Relaxed point defects in Y3O3F2PZn (R-3m)

Each is one defect in a periodic cell, named by the atoms that it adds and removes. Nearby atoms may have rearranged, and its site needn't be the most stable one. Unless it was free, the lattice is the bulk crystal's, which may come from another functional.

Ca in place of one Y atom (CaF28O42P14Y41Zn14, charge -1), loosely relaxed in r2SCAN:
140
Lattice="-7.6655 -6.6385 0 1.9164 -9.9578 0 -3.8327 -2.2128 22.6565" pbc="T T T"
O -5.76 -14.369 0.875
O -3.854 -11.071 0.879
O 0.016 -11.06 0.876
O -5.734 -7.756 0.88
O -1.922 -7.76 0.875
O -3.832 -4.424 0.921
O 0.004 -4.402 0.878
Y -5.763 -12.167 1.401
Y -1.916 -12.187 1.374
Y -3.83 -8.863 1.399
Y 0 -8.851 1.393
Y -5.734 -5.522 1.372
Y -1.93 -5.523 1.375
Y 0.008 -2.203 1.401
F -3.855 -13.27 2.465
F -5.749 -9.955 2.473
F -1.915 -9.967 2.457
F -3.826 -6.658 2.463
F -7.658 -6.631 2.458
F -0.009 -6.636 2.457
F -1.902 -3.302 2.464
F -5.76 -12.167 3.831
F -1.921 -12.175 3.827
F -3.83 -8.858 3.829
F -0.001 -8.851 3.819
F -7.661 -8.843 3.83
F -5.744 -5.532 3.827
F -1.919 -5.526 3.827
Y -3.833 -13.278 4.833
Y -5.75 -9.956 4.839
Y -1.918 -9.961 4.832
Y -7.663 -6.636 4.832
Y -3.832 -6.636 4.832
Y -0.005 -6.635 4.832
Y -1.919 -3.317 4.831
O -5.753 -14.383 5.396
O -7.668 -11.061 5.401
O -3.835 -11.066 5.4
O 0 -11.062 5.396
O -5.746 -7.743 5.401
O -1.917 -7.747 5.397
O -3.833 -4.425 5.401
O -7.668 -13.274 7.107
O -3.835 -13.279 7.11
O -5.75 -9.958 7.111
O -1.919 -9.96 7.107
O -7.663 -6.637 7.107
O -3.832 -6.637 7.109
O -1.919 -3.316 7.109
Y -5.754 -14.38 7.652
Y -7.671 -11.059 7.655
Y -3.837 -11.064 7.654
Y -0.001 -11.059 7.652
Y -5.75 -7.742 7.655
Y -1.919 -7.744 7.652
Y -3.836 -4.422 7.654
P -7.669 -15.488 9.665
P -5.753 -12.17 9.666
P -1.917 -12.17 9.667
P -3.835 -8.85 9.667
P -7.668 -8.849 9.667
P -5.751 -5.53 9.667
P -1.921 -5.533 9.666
Zn -7.667 -13.278 10.437
Zn -3.83 -13.276 10.437
Zn -5.747 -9.959 10.436
Zn -1.914 -9.963 10.438
Zn -7.664 -6.639 10.436
Zn -3.834 -6.641 10.441
Zn -1.912 -3.326 10.44
Zn -7.667 -15.482 12.218
Zn -5.747 -12.166 12.217
Zn -1.917 -12.17 12.223
Zn -7.667 -8.845 12.221
Zn -3.833 -8.848 12.222
Zn -5.751 -5.533 12.222
Zn -1.914 -5.531 12.222
P -7.66 -13.275 12.986
P -3.83 -13.278 12.984
P -5.746 -9.957 12.984
P -1.912 -9.96 12.984
P -7.664 -6.639 12.984
P -3.827 -6.639 12.986
P -1.912 -3.321 12.986
Y -5.749 -14.384 15.001
Y -7.663 -11.06 15.002
Y -3.829 -11.064 14.993
Y -9.576 -7.751 15
Y -5.743 -7.744 15
Y -1.905 -7.748 15.001
Y -3.831 -4.431 15.002
O -7.661 -15.496 15.547
O -5.75 -12.165 15.541
O -1.918 -12.174 15.541
O -7.659 -8.846 15.547
O -3.824 -8.849 15.541
O -5.752 -5.531 15.547
O -1.914 -5.532 15.548
O -5.751 -14.372 17.248
O -3.83 -11.063 17.242
O -9.587 -7.753 17.248
O -5.736 -7.747 17.248
O -7.667 -11.057 17.254
O -1.909 -7.744 17.253
O -3.834 -4.429 17.254
Y -7.657 -15.495 17.835
Y -9.58 -12.17 17.829
Y -5.749 -12.163 17.822
Y -1.919 -12.174 17.822
Y -3.825 -8.853 17.822
Y -7.662 -8.842 17.835
Y -5.755 -5.535 17.835
F -7.661 -13.265 18.828
F -3.845 -13.27 18.821
F -9.591 -9.961 18.83
F -1.913 -9.972 18.821
F -5.734 -9.95 18.82
F -7.663 -6.638 18.776
F -3.824 -6.646 18.828
F -7.702 -15.467 20.192
F -9.581 -12.172 20.2
F -1.937 -12.184 20.181
F -5.749 -12.145 20.182
F -7.661 -8.896 20.19
F -3.81 -8.864 20.181
F -5.71 -5.509 20.193
Ca -7.666 -6.638 21.201
Y -9.571 -16.603 21.259
Y -7.658 -13.283 21.263
Y -3.842 -13.281 21.261
Y -9.579 -9.948 21.263
Y -5.751 -9.945 21.26
Y -3.841 -6.641 21.262
O -9.589 -14.384 21.806
O -5.749 -14.292 21.815
O -7.663 -11.073 21.805
O -3.833 -11.064 21.798
O -9.66 -7.792 21.813
O -5.668 -7.789 21.815
O -3.827 -4.42 21.806

Ca in place of one Y atom (CaF28O42P14Y41Zn14, charge +1), loosely relaxed in r2SCAN:
140
Lattice="-7.6655 -6.6385 0 1.9164 -9.9578 0 -3.8327 -2.2128 22.6565" pbc="T T T"
O -5.75 -14.365 0.822
O -3.829 -11.084 0.812
O -5.752 -7.743 0.829
O -1.915 -7.75 0.805
O 0.018 -4.404 0.84
O -0.076 -11.034 0.883
O -3.824 -4.432 0.871
Y -3.857 -8.844 1.317
Y -0.007 -8.811 1.338
Y -5.747 -12.166 1.355
Y -1.942 -12.183 1.389
Y -5.749 -5.539 1.375
Y -1.898 -5.534 1.368
Y -0.009 -2.199 1.385
F -7.682 -6.615 2.29
F -5.671 -9.962 2.434
F -3.766 -6.711 2.438
F -0.011 -6.611 2.403
F -1.862 -3.303 2.448
F -3.861 -13.317 2.452
F -2.208 -9.855 2.582
F -0.123 -8.819 3.698
F -5.785 -12.167 3.775
F -1.907 -12.181 3.755
F -7.549 -8.825 3.837
F -5.686 -5.643 3.831
F -1.922 -5.506 3.801
F -4.414 -8.519 4.294
Ca -5.942 -16.479 4.539
Y -3.83 -13.317 4.828
Y -5.815 -10.137 4.822
Y -0.007 -6.659 4.832
Y -3.71 -6.497 4.827
Y -1.893 -3.253 4.839
Y -1.936 -9.979 4.868
O -3.845 -11.111 5.348
O -5.768 -14.306 5.395
O -7.707 -11.102 5.405
O -0.093 -11.064 5.421
O -1.91 -7.748 5.371
O -3.793 -4.366 5.408
O -6.569 -7.277 6.138
O -7.669 -13.275 7.109
O -3.807 -13.285 7.103
O -1.951 -9.964 7.124
O -5.716 -9.932 7.066
O -3.84 -6.683 7.069
O -1.903 -3.327 7.118
O -7.551 -6.709 7.151
Y -5.724 -14.333 7.622
Y -7.667 -11.056 7.676
Y -3.835 -11.074 7.651
Y -0.044 -11.11 7.651
Y -1.905 -7.755 7.658
Y -3.827 -4.444 7.68
Y -5.626 -7.817 8.006
P -7.6 -15.525 9.595
P -5.73 -12.184 9.644
P -1.897 -12.195 9.655
P -7.654 -8.884 9.704
P -3.76 -8.897 9.736
P -1.889 -5.56 9.656
P -5.708 -5.534 9.701
Zn -7.634 -13.317 10.415
Zn -3.815 -13.27 10.46
Zn -5.718 -9.996 10.485
Zn -1.821 -9.998 10.452
Zn -7.625 -6.66 10.459
Zn -3.783 -6.658 10.493
Zn -1.911 -3.361 10.465
Zn -7.628 -15.502 12.219
Zn -5.735 -12.184 12.226
Zn -1.893 -12.184 12.231
Zn -7.649 -8.87 12.24
Zn -5.721 -5.536 12.24
Zn -1.894 -5.542 12.222
Zn -3.801 -8.87 12.27
P -7.643 -13.297 12.955
P -3.809 -13.28 12.983
P -5.723 -9.979 12.991
P -1.87 -9.976 12.973
P -7.634 -6.656 12.98
P -3.804 -6.652 12.995
P -1.895 -3.339 12.988
Y -5.728 -14.397 14.993
Y -7.643 -11.076 14.994
Y -3.812 -11.079 14.994
Y -9.561 -7.758 14.994
Y -5.726 -7.756 14.995
Y -1.893 -7.759 14.993
Y -3.809 -4.439 14.994
O -7.645 -15.498 15.539
O -5.733 -12.184 15.539
O -1.899 -12.179 15.539
O -7.645 -8.862 15.539
O -3.81 -8.864 15.536
O -5.732 -5.54 15.541
O -1.892 -5.546 15.539
O -5.734 -14.391 17.256
O -7.651 -11.073 17.252
O -3.82 -11.074 17.251
O -9.565 -7.752 17.253
O -5.732 -7.753 17.253
O -1.9 -7.754 17.251
O -3.817 -4.431 17.253
Y -7.649 -15.5 17.801
Y -9.567 -12.179 17.802
Y -5.734 -12.18 17.802
Y -1.903 -12.178 17.803
Y -7.65 -8.859 17.801
Y -3.816 -8.859 17.8
Y -5.733 -5.54 17.805
F -7.662 -13.282 18.834
F -3.822 -13.281 18.844
F -9.566 -9.962 18.832
F -5.739 -9.968 18.83
F -1.906 -9.964 18.829
F -7.649 -6.646 18.84
F -3.821 -6.642 18.833
F -7.659 -15.498 20.195
F -9.594 -12.16 20.205
F -5.751 -12.179 20.203
F -1.901 -12.173 20.197
F -7.657 -8.854 20.203
F -3.833 -8.849 20.192
F -5.738 -5.533 20.201
Y -9.575 -16.594 21.217
Y -7.662 -13.291 21.217
Y -3.851 -13.276 21.241
Y -5.744 -9.953 21.211
Y -9.595 -9.95 21.222
Y -7.657 -6.642 21.236
Y -3.83 -6.626 21.229
O -9.585 -14.381 21.758
O -5.747 -14.403 21.774
O -7.673 -11.069 21.765
O -3.824 -11.064 21.751
O -9.572 -7.742 21.783
O -5.739 -7.739 21.78
O -3.857 -4.405 21.799
